Relaxed structures from a DFT study of the reaction O-MoF5* + H2O → O-MoF4(OH)* + HF (co-reactant's ligand exchange; following O-H* + MoF6 → O-MoF5* + HF; the grafted Mo is bonded to one O of the surface) on hydroxylated α-Al2O3(0001), with 15.3 bridging OH per nm²

They can include metastable forms and reference structures, such as a clean host or a free molecule. Learned potentials proposed many of the starting structures, and made any amorphous part.

A slab (Al49F5H22MoO85), relaxed in r2SCAN+rVV10 with the first 35 atoms held:
162
Lattice="12.5758 0 0 -6.2879 10.891 0 0 0 22.5" pbc="T T F"
Al 0.001 0 6
Al 8.085 1.556 6
Al 3.594 3.112 6
Al -0.897 4.668 6
Al 7.187 6.224 6
Al 2.696 7.78 6
Al -1.796 9.335 6
O 11.002 0.59 6.137
O 1.299 1.069 6.137
O 3.871 1.453 6.137
O 6.511 2.146 6.137
O 9.383 2.625 6.137
O -0.621 3.009 6.137
O 2.019 3.702 6.137
O 4.892 4.181 6.137
O 7.464 4.565 6.137
O -2.472 5.258 6.137
O 0.401 5.737 6.137
O 2.972 6.121 6.137
O 5.612 6.814 6.137
O -4.091 7.293 6.137
O -1.519 7.677 6.137
O 1.121 8.369 6.137
O 3.994 8.848 6.137
O 6.565 9.233 6.137
O -3.37 9.925 6.137
O -0.498 10.404 6.137
O 2.074 10.788 6.137
Al 5.39 1.038 7.002
Al 0.899 2.594 7.002
Al 8.984 4.149 7.002
Al 4.492 5.705 7.002
Al 0.001 7.261 7.002
Al -4.49 8.817 7.002
Al 3.594 10.373 7.002
Al 2.695 0.517 7.283
Al 10.779 2.072 7.282
Al 6.292 3.63 7.282
Al 1.797 5.187 7.279
Al -2.696 6.743 7.277
Al 5.391 8.3 7.283
Al 0.9 9.857 7.279
O 4.277 0.071 8.28
O 6.79 0.559 8.277
O 9.598 0.931 8.28
O -0.213 1.622 8.282
O 2.297 2.126 8.294
O 5.111 2.495 8.285
O 7.87 3.174 8.281
O 10.38 3.666 8.273
O 0.621 4.046 8.291
O 3.379 4.725 8.287
O 5.887 5.218 8.286
O 8.697 5.596 8.275
O -1.121 6.291 8.266
O 1.401 6.782 8.277
O 4.205 7.149 8.28
O 6.971 7.843 8.276
O -3.091 8.341 8.272
O -0.284 8.713 8.277
O 2.477 9.401 8.275
O 4.994 9.894 8.276
O -4.773 10.27 8.275
Al -0.916 4.668 9.137
Al 2.695 7.788 9.148
Al 8.089 1.55 9.161
Al 3.606 3.108 9.151
Al 7.191 6.222 9.151
Al -1.801 9.339 9.153
Al -6.284 10.887 9.159
Al 5.402 1.03 9.618
Al 0.893 2.586 9.62
Al 8.972 4.138 9.616
Al 4.502 5.704 9.614
Al -0.012 7.29 9.592
Al -4.489 8.816 9.61
Al 3.596 10.371 9.616
O 0.164 5.647 10.417
O 8.312 7.18 10.45
O 3.815 8.728 10.447
O 8.362 0.108 10.468
O 11.191 0.476 10.467
O 1.119 0.963 10.466
O 3.868 1.676 10.456
O 6.701 2.037 10.462
O 9.2 2.511 10.469
O -0.621 3.235 10.464
O 2.224 3.623 10.527
O 4.681 4.089 10.529
O 7.459 4.784 10.466
O -2.298 5.136 10.463
O 2.967 6.297 10.463
O 5.811 6.699 10.455
O -1.522 7.897 10.454
O 1.322 8.235 10.468
O 6.572 9.46 10.455
O -3.18 9.808 10.46
O -0.674 10.285 10.459
Al 1.683 5.221 11.252
Al 2.699 0.492 11.399
Al 10.78 2.063 11.4
Al 6.306 3.634 11.41
Al -2.692 6.738 11.385
Al 5.419 8.304 11.395
Al 0.914 9.829 11.401
Al 12.558 0.014 11.741
Al 8.061 1.56 11.741
Al 3.607 3.067 11.727
Al -0.944 4.674 11.719
Al 7.189 6.248 11.72
Al 2.756 7.754 11.724
Al -1.794 9.344 11.724
O 0.648 4.244 12.529
O 1.684 6.559 12.548
O 6.935 0.42 12.584
O 9.609 1.096 12.567
O -0.417 1.545 12.624
O 2.437 1.987 12.566
H 0.34 2.153 12.645
O 5.146 2.636 12.556
O 7.66 3.094 12.627
O -2.04 3.551 12.619
O 6.024 5.148 12.598
O 8.72 5.758 12.561
O -1.309 6.208 12.608
H -0.608 6.881 12.618
O 4.288 7.379 12.57
O 6.81 7.778 12.594
O -2.936 8.22 12.593
H 7.565 8.387 12.624
O -0.257 8.846 12.572
O 2.326 9.279 12.615
O 5.126 9.781 12.581
H 3.089 9.888 12.627
O -4.761 10.431 12.566
O -2.212 10.861 12.612
H 4.828 0.584 12.654
H 8.413 3.705 12.676
H 4.594 6.477 12.732
O 3.329 4.387 13.223
H 0.74 4.54 13.439
H 5.367 9.414 13.435
H 7.1 0.215 13.512
H 9.768 1.286 13.491
H 2.64 1.798 13.486
H 5.364 2.778 13.48
H -1.675 3.272 13.462
H 6.295 4.899 13.486
H 8.877 5.994 13.475
H 1.582 6.454 13.495
H -2.601 7.968 13.457
H -0.116 9.095 13.496
H -4.578 10.612 13.487
H 1.737 9.375 14.225
O 1.067 9.675 14.885
Mo 3.358 4.514 14.976
F 1.583 5.187 15.018
F 2.729 2.754 15.147
F 5.122 3.89 15.092
F 3.97 6.246 15.085
H 1.352 9.382 15.753
F 3.283 4.491 16.853

A slab (Al49F5H20MoO84), relaxed in r2SCAN+rVV10 with the first 35 atoms held:
159
Lattice="12.5758 0 0 -6.2879 10.891 0 0 0 22.5" pbc="T T F"
Al 0.001 0 6
Al 8.085 1.556 6
Al 3.594 3.112 6
Al -0.897 4.668 6
Al 7.187 6.224 6
Al 2.696 7.78 6
Al -1.796 9.335 6
O 11.002 0.59 6.137
O 1.299 1.069 6.137
O 3.871 1.453 6.137
O 6.511 2.146 6.137
O 9.383 2.625 6.137
O -0.621 3.009 6.137
O 2.019 3.702 6.137
O 4.892 4.181 6.137
O 7.464 4.565 6.137
O -2.472 5.258 6.137
O 0.401 5.737 6.137
O 2.972 6.121 6.137
O 5.612 6.814 6.137
O -4.091 7.293 6.137
O -1.519 7.677 6.137
O 1.121 8.369 6.137
O 3.994 8.848 6.137
O 6.565 9.233 6.137
O -3.37 9.925 6.137
O -0.498 10.404 6.137
O 2.074 10.788 6.137
Al 5.39 1.038 7.002
Al 0.899 2.594 7.002
Al 8.984 4.149 7.002
Al 4.492 5.705 7.002
Al 0.001 7.261 7.002
Al -4.49 8.817 7.002
Al 3.594 10.373 7.002
Al 2.695 0.517 7.284
Al 10.779 2.072 7.282
Al 6.292 3.63 7.281
Al 1.798 5.188 7.279
Al -2.696 6.743 7.277
Al 5.391 8.299 7.283
Al 0.901 9.856 7.279
O 4.277 0.07 8.282
O 6.789 0.559 8.277
O 9.599 0.931 8.278
O -0.212 1.622 8.281
O 2.297 2.125 8.294
O 5.111 2.494 8.287
O 7.869 3.174 8.28
O 10.379 3.667 8.272
O 0.622 4.046 8.291
O 3.379 4.725 8.287
O 5.886 5.218 8.285
O 8.697 5.597 8.274
O -1.121 6.291 8.267
O 1.4 6.781 8.275
O 4.204 7.149 8.279
O 6.972 7.844 8.275
O -3.091 8.341 8.273
O -0.285 8.715 8.277
O 2.477 9.4 8.276
O 4.994 9.893 8.277
O -4.773 10.271 8.277
Al -0.915 4.667 9.138
Al 7.189 6.223 9.15
Al 8.091 1.55 9.156
Al 3.606 3.109 9.152
Al 2.696 7.785 9.152
Al -1.801 9.339 9.152
Al -6.285 10.888 9.16
Al 5.401 1.032 9.618
Al 0.893 2.588 9.62
Al 8.972 4.142 9.614
Al 4.501 5.704 9.615
Al -0.013 7.287 9.59
Al -4.492 8.816 9.611
Al 3.597 10.368 9.617
O 0.166 5.648 10.42
O 8.313 7.181 10.45
O 8.364 0.113 10.462
O 11.191 0.475 10.466
O 1.119 0.967 10.472
O 3.865 1.673 10.458
O 6.7 2.036 10.468
O 9.201 2.514 10.467
O -0.627 3.233 10.455
O 2.226 3.62 10.53
O 4.68 4.085 10.527
O 7.459 4.786 10.462
O -2.298 5.137 10.462
O 2.968 6.297 10.464
O 5.809 6.705 10.451
O -1.521 7.9 10.456
O 1.318 8.232 10.462
O 3.812 8.727 10.451
O 6.571 9.461 10.458
O -3.18 9.81 10.462
O -0.671 10.29 10.467
Al 1.685 5.226 11.261
Al 2.696 0.495 11.397
Al 10.782 2.062 11.396
Al 6.307 3.641 11.415
Al -2.689 6.738 11.387
Al 5.409 8.3 11.403
Al 0.926 9.828 11.393
Al 12.554 0.008 11.743
Al 8.065 1.57 11.73
Al 3.602 3.069 11.726
Al -0.944 4.672 11.719
Al 7.192 6.253 11.716
Al 2.74 7.768 11.736
Al -1.8 9.344 11.721
O 5.147 2.645 12.549
O 0.649 4.232 12.498
O 6.946 0.424 12.611
O 9.606 1.098 12.567
O -0.42 1.539 12.624
O 2.455 1.983 12.603
O 7.66 3.096 12.628
O -2.039 3.547 12.618
O 6.016 5.156 12.566
O 8.72 5.758 12.559
O -1.312 6.203 12.609
O 1.655 6.571 12.559
H -0.583 6.843 12.633
O 4.273 7.367 12.586
O 6.805 7.776 12.595
O -2.936 8.219 12.594
H 7.554 8.392 12.63
O -0.259 8.846 12.565
O 2.284 9.283 12.614
O 5.121 9.775 12.582
O -4.761 10.431 12.567
O -2.209 10.86 12.618
H 4.838 0.573 12.652
H 0.339 2.145 12.651
H 8.408 3.715 12.681
H 4.58 6.455 12.692
H 3.047 9.882 12.675
O 3.307 4.399 13.227
H 0.766 4.379 13.441
H 5.346 9.418 13.444
H 7.32 0.158 13.454
H 9.782 1.311 13.483
H 2.79 1.731 13.469
H 5.363 2.665 13.481
H -1.673 3.276 13.463
H 6.2 4.96 13.489
H 8.868 5.983 13.477
H 1.807 6.473 13.502
H -2.602 7.959 13.455
H -0.095 9.099 13.474
H -4.594 10.63 13.488
Mo 3.31 4.453 14.986
F 3.685 2.611 15.055
F 1.466 4.086 15.082
F 5.127 4.832 15.136
F 2.874 6.256 15.094
F 3.276 4.349 16.859

A slab (Al49F4H21MoO85), relaxed in r2SCAN+rVV10 with the first 35 atoms held:
160
Lattice="12.5758 0 0 -6.2879 10.891 0 0 0 22.5" pbc="T T F"
Al 0.001 0 6
Al 8.085 1.556 6
Al 3.594 3.112 6
Al -0.897 4.668 6
Al 7.187 6.224 6
Al 2.696 7.78 6
Al -1.796 9.335 6
O 11.002 0.59 6.137
O 1.299 1.069 6.137
O 3.871 1.453 6.137
O 6.511 2.146 6.137
O 9.383 2.625 6.137
O -0.621 3.009 6.137
O 2.019 3.702 6.137
O 4.892 4.181 6.137
O 7.464 4.565 6.137
O -2.472 5.258 6.137
O 0.401 5.737 6.137
O 2.972 6.121 6.137
O 5.612 6.814 6.137
O -4.091 7.293 6.137
O -1.519 7.677 6.137
O 1.121 8.369 6.137
O 3.994 8.848 6.137
O 6.565 9.233 6.137
O -3.37 9.925 6.137
O -0.498 10.404 6.137
O 2.074 10.788 6.137
Al 5.39 1.038 7.002
Al 0.899 2.594 7.002
Al 8.984 4.149 7.002
Al 4.492 5.705 7.002
Al 0.001 7.261 7.002
Al -4.49 8.817 7.002
Al 3.594 10.373 7.002
Al 2.696 0.52 7.284
Al 10.779 2.074 7.283
Al 6.289 3.628 7.283
Al 1.796 5.183 7.28
Al -2.694 6.742 7.278
Al 5.393 8.301 7.279
Al 0.898 9.858 7.28
O 4.279 0.068 8.279
O 6.791 0.558 8.276
O 9.597 0.929 8.28
O -0.217 1.622 8.277
O 2.295 2.123 8.288
O 5.107 2.494 8.283
O 7.867 3.177 8.282
O 10.377 3.669 8.273
O 0.616 4.046 8.283
O 3.377 4.731 8.286
O 5.885 5.226 8.284
O 8.696 5.599 8.275
O -1.118 6.289 8.272
O 1.402 6.778 8.277
O 4.203 7.152 8.282
O 6.97 7.844 8.278
O -3.089 8.34 8.276
O -0.281 8.711 8.277
O 2.484 9.398 8.282
O 4.993 9.89 8.284
O -4.771 10.27 8.271
Al -0.91 4.663 9.146
Al 7.19 6.223 9.146
Al 2.692 7.778 9.132
Al 0.01 0.009 9.15
Al 8.085 1.551 9.158
Al 3.599 3.105 9.168
Al -1.791 9.341 9.155
Al 5.387 1.037 9.623
Al 0.896 2.595 9.625
Al 8.97 4.144 9.616
Al 4.487 5.693 9.603
Al -0.015 7.269 9.599
Al -4.47 8.822 9.602
Al 3.594 10.372 9.616
O 0.186 5.637 10.435
O 6.588 9.471 10.44
O 8.367 0.108 10.469
O 11.186 0.469 10.471
O 1.109 0.962 10.459
O 3.861 1.678 10.458
O 6.697 2.031 10.464
O 9.195 2.515 10.467
O -0.633 3.231 10.456
O 2.214 3.623 10.498
O 4.677 4.087 10.501
O 7.446 4.793 10.464
O -2.3 5.143 10.462
O 2.971 6.307 10.493
O 5.783 6.716 10.464
O 8.303 7.184 10.453
O -1.519 7.901 10.458
O 1.316 8.249 10.451
O 3.823 8.71 10.479
O -3.178 9.815 10.462
O -0.67 10.293 10.465
Al 1.712 5.184 11.341
Al 5.46 8.342 11.323
Al 2.695 0.509 11.42
Al 10.776 2.069 11.4
Al 6.273 3.627 11.405
Al -2.688 6.743 11.393
Al 0.916 9.846 11.402
Al 12.556 0.03 11.733
Al 8.059 1.584 11.736
Al -0.941 4.677 11.724
Al 7.199 6.244 11.714
Al 2.666 7.766 11.683
Al -1.804 9.356 11.725
Al 3.568 3.098 11.763
O 2.406 1.974 12.547
O 0.618 4.226 12.532
H 4.68 6.277 12.484
O 6.962 0.42 12.611
O 9.6 1.1 12.572
O -0.432 1.54 12.624
O 5.13 2.641 12.551
O 7.641 3.118 12.612
O 10.521 3.553 12.611
O 5.968 5.19 12.551
O 8.711 5.762 12.564
O -1.324 6.209 12.61
O 1.603 6.612 12.554
H -0.598 6.851 12.635
O 4.276 7.2 12.599
O 6.774 7.773 12.582
O -2.945 8.224 12.587
O -0.259 8.86 12.569
O 2.316 9.255 12.627
O 5.128 9.738 12.573
O -4.784 10.418 12.577
O -2.22 10.857 12.621
H 4.782 0.619 12.698
H 0.329 2.146 12.658
H 8.389 3.735 12.668
H 7.519 8.396 12.651
H 3.058 9.882 12.664
O 3.244 4.496 13
H 5.474 9.453 13.424
H 7.303 0.188 13.477
H 9.774 1.33 13.485
H 2.576 1.958 13.508
H 5.29 2.823 13.483
H -1.694 3.3 13.464
H 0.763 4.438 13.466
H 6.079 4.93 13.476
H 8.871 5.95 13.488
H 1.562 6.466 13.502
H -2.632 7.976 13.459
H -0.124 9.138 13.476
H -4.593 10.695 13.476
H 4.187 7.238 13.593
Mo 3.356 4.676 14.84
F 2.963 2.726 14.923
F 5.184 4.096 14.887
F 1.455 5.005 14.913
O 3.764 6.345 14.893
F 3.279 4.471 16.693
